Relaxed structures: Pnma SrZrO3(010) on Fd-3m Ge(100)

1 cell of SrZrO3(010) on 2 of Ge(100), with [100] along [001]; the film is strained by −2.1% and −2.9% in the plane and +2.0% along its normal. The learned potential PET-MAD placed the film on the substrate, for up to three pairs of terminations. DFT then relaxed up to 6 Å on each side of the interface, with the rest of the substrate held and the rest of the film rigid, and the same atoms of each slab alone.

The strained slab of Pnma SrZrO3(010) alone (30 O, 10 Sr and 10 Zr atoms), relaxed in r2SCAN+rVV10:
50
Lattice="4.0008 4.0008 0 -4.0008 4.0008 0 0 0 33.6" pbc="T T F"
O 0.021 3.611 7.3
O 1.654 5.981 7.265
Zr -1.915 3.942 7.621
Zr 1.986 4.05 7.62
O 0.008 0.177 7.871
O -1.78 5.968 7.856
Sr 0.179 2.033 9.524
Sr 0.069 6.136 9.519
O -1.752 3.648 9.606
O 1.697 4.219 9.605
O 0.021 0.367 11.394
O -1.595 5.982 11.381
Zr -1.983 3.977 11.701
Zr 2.016 3.979 11.701
O 0.021 3.599 11.995
O 1.641 5.982 12.004
Sr -0.119 1.883 13.771
O 2.333 3.778 13.773
O -2.168 4.303 13.773
Sr -0.081 5.846 13.771
O 0.017 3.585 15.586
O 1.624 5.981 15.575
Zr -1.984 3.98 15.863
Zr 2.019 3.98 15.863
O 0.017 0.376 16.144
O -1.593 5.981 16.155
Sr 0.155 2.077 17.955
O -1.798 3.659 17.956
O 1.705 4.182 17.956
Sr 0.115 6.109 17.954
O 0.019 0.378 19.77
O -1.589 5.981 19.759
Zr -1.982 3.98 20.046
Zr 2.019 3.981 20.047
O 0.019 3.588 20.328
O 1.629 5.981 20.341
Sr -0.102 1.874 22.12
O 2.312 3.799 22.127
O -2.157 4.28 22.127
Sr -0.09 5.858 22.123
O 0.01 3.489 24.019
O 1.529 5.973 24.017
Zr -1.992 3.989 24.256
Zr 2.028 3.97 24.256
O 0.011 0.479 24.444
O -1.486 5.974 24.446
Sr 0.065 2.158 26.197
Sr 0.198 6.021 26.198
O -1.879 3.689 26.306
O 1.726 4.085 26.305

The interface (32 Ge, 4 H, 30 O, 10 Sr and 10 Zr atoms), relaxed in r2SCAN+rVV10:
86
Lattice="4.0008 4.0008 0 -4.0008 4.0008 0 0 0 56" pbc="T T F"
H -1.188 2.007 6.596
H 1.194 2.016 6.591
H -1.188 6.008 6.596
H 1.194 6.016 6.591
Ge 0.005 2.009 7.536
Ge 0.005 6.01 7.536
Ge 0.003 0.008 8.913
Ge 0.003 4.009 8.913
Ge -1.997 4.005 10.322
Ge 2.004 4.005 10.322
Ge -2 2.005 11.743
Ge 2.001 2.005 11.743
Ge 0 2 13.16
Ge 0 6.001 13.16
Ge 0 0 14.574
Ge 0 4.001 14.574
Ge -2 4.001 15.989
Ge 2 4.001 15.989
Ge -2 2 17.403
Ge 2 2 17.403
Ge 0 2 18.818
Ge 0 6.001 18.818
Ge 0 0 20.232
Ge 0 4.001 20.232
Ge -2 4.001 21.647
Ge 2 4.001 21.647
Ge -2 2 23.061
Ge 2 2 23.061
Ge 0 2 24.475
Ge 0.002 5.996 24.472
Ge -0.052 4 25.896
Ge 3.974 3.996 25.884
Ge 1.959 4.004 27.302
Ge -2.05 4.016 27.365
Ge -1.141 1.974 28.514
Ge -1.206 6.045 28.587
O -1.789 1.801 30.38
O 1.96 2.093 30.385
Sr -3.518 4.033 30.401
Sr 0.427 4.028 30.37
O -1.29 3.98 32.201
O 0.229 6.487 32.313
Zr -1.767 1.978 32.471
Zr -1.739 5.968 32.476
O 0.236 1.539 32.687
O 1.78 3.98 32.679
O -1.934 2.281 34.558
Sr 0.142 3.848 34.554
Sr -3.882 3.883 34.562
O -1.484 5.781 34.561
O 0.236 1.582 36.374
O 1.843 3.979 36.362
Zr -1.764 1.978 36.651
Zr -1.762 5.979 36.65
O -1.374 3.979 36.943
O 0.236 6.375 36.932
O -1.578 1.657 38.744
O 1.924 2.18 38.744
Sr -3.626 4.076 38.743
Sr 0.334 4.107 38.742
O -1.37 3.979 40.547
O 0.238 6.378 40.557
Zr -1.763 1.978 40.834
Zr -1.762 5.98 40.834
O 0.238 1.586 41.116
O 1.849 3.979 41.129
O -1.949 2.301 42.928
Sr 0.138 3.843 42.926
O -1.448 5.777 42.928
Sr 0.1 7.882 42.926
O 0.236 1.582 44.741
O 1.843 3.979 44.73
Zr -1.767 1.977 45.007
Zr -1.766 5.975 45.006
O -1.362 3.979 45.31
O 0.237 6.383 45.301
O -1.55 1.659 47.098
O 1.925 2.197 47.098
Sr -3.614 4.036 47.178
Sr 0.293 4.127 47.182
O -1.54 3.964 48.862
O 0.226 6.196 48.855
Zr -1.7 1.941 49.088
Zr -1.798 6.043 49.088
O 0.238 1.587 49.384
O 1.851 3.976 49.402

The strained slab of Pnma SrZrO3(010) alone (30 O, 10 Sr and 10 Zr atoms), relaxed in r2SCAN+rVV10:
50
Lattice="4.0008 4.0008 0 -4.0008 4.0008 0 0 0 33.6" pbc="T T F"
O -1.66 1.689 7.293
O 1.951 2.081 7.293
Sr 0.414 4.017 7.409
Sr -3.722 4.153 7.41
O -1.27 3.967 9.151
O 0.226 6.472 9.155
Zr -1.779 1.983 9.344
Zr -1.757 5.962 9.344
O 0.226 1.489 9.579
O 1.749 3.966 9.58
O -1.948 2.263 11.465
Sr 0.126 3.846 11.477
O -1.482 5.787 11.464
Sr 0.107 7.869 11.48
O 0.23 1.575 13.276
O 1.837 3.971 13.265
Zr -1.771 1.97 13.553
Zr -1.769 5.971 13.553
O -1.381 3.971 13.845
O 0.23 6.368 13.835
O -1.585 1.65 15.647
O 1.918 2.172 15.647
Sr -3.633 4.068 15.645
Sr 0.328 4.099 15.645
O -1.376 3.972 17.449
O 0.232 6.37 17.46
Zr -1.77 1.97 17.737
Zr -1.769 5.972 17.737
O 0.232 1.579 18.019
O 1.842 3.971 18.032
O -1.955 2.293 19.831
Sr 0.132 3.836 19.829
O -1.455 5.769 19.83
Sr 0.094 7.875 19.829
O 0.23 1.575 21.643
O 1.837 3.971 21.632
Zr -1.773 1.969 21.91
Zr -1.772 5.968 21.909
O -1.368 3.971 22.212
O 0.231 6.375 22.204
O -1.556 1.651 24.001
O 1.919 2.19 24.001
Sr -3.62 4.028 24.081
Sr 0.286 4.12 24.084
O -1.547 3.956 25.765
O 0.219 6.188 25.758
Zr -1.706 1.933 25.991
Zr -1.805 6.035 25.99
O 0.231 1.579 26.286
O 1.845 3.969 26.304
